Relaxed crystal structures

MnPd4 (I4/m), relaxed in r2SCAN:
{"group": "I4/m", "cell": {"a": 6.155, "c": 3.932}, "sites": [["Mn", "2a", 0, 0, 0], ["Pd", "8h", 0.2009, 0.3987, 0]]}

Fe4Co (I4/mmm), relaxed in r2SCAN:
{"group": "I4/mmm", "cell": {"a": 2.835, "c": 14.357}, "sites": [["Fe", "4e", 0, 0, 0.2003], ["Fe", "4e", 0, 0, 0.4022], ["Co", "2a", 0, 0, 0]]}

Fe4Co5 (I4/mmm), relaxed in r2SCAN:
{"group": "I4/mmm", "cell": {"a": 8.501, "c": 2.83}, "sites": [["Fe", "8h", 0.335, 0.335, 0], ["Co", "2a", 0, 0, 0], ["Co", "8i", 0.3333, 0, 0]]}

Fe4Co5 (I4/mmm), relaxed in r2SCAN:
{"group": "I4/mmm", "cell": {"a": 2.832, "c": 25.491}, "sites": [["Co", "2a", 0, 0, 0], ["Co", "4e", 0, 0, 0.111], ["Co", "4e", 0, 0, 0.2217], ["Fe", "4e", 0, 0, 0.3324], ["Fe", "4e", 0, 0, 0.4441]]}

Co3Pt (P63/mmc), relaxed in r2SCAN:
{"group": "P6_3/mmc", "cell": {"a": 5.194, "c": 4.108}, "sites": [["Co", "6h", 0.8433, 0.6866, 0.25], ["Pt", "2c", "1/3", "2/3", 0.25]]}

Fe4Co (I4/m), relaxed in r2SCAN:
{"group": "I4/m", "cell": {"a": 6.385, "c": 2.831}, "sites": [["Co", "2a", 0, 0, 0], ["Fe", "8h", 0.2039, 0.4029, 0]]}
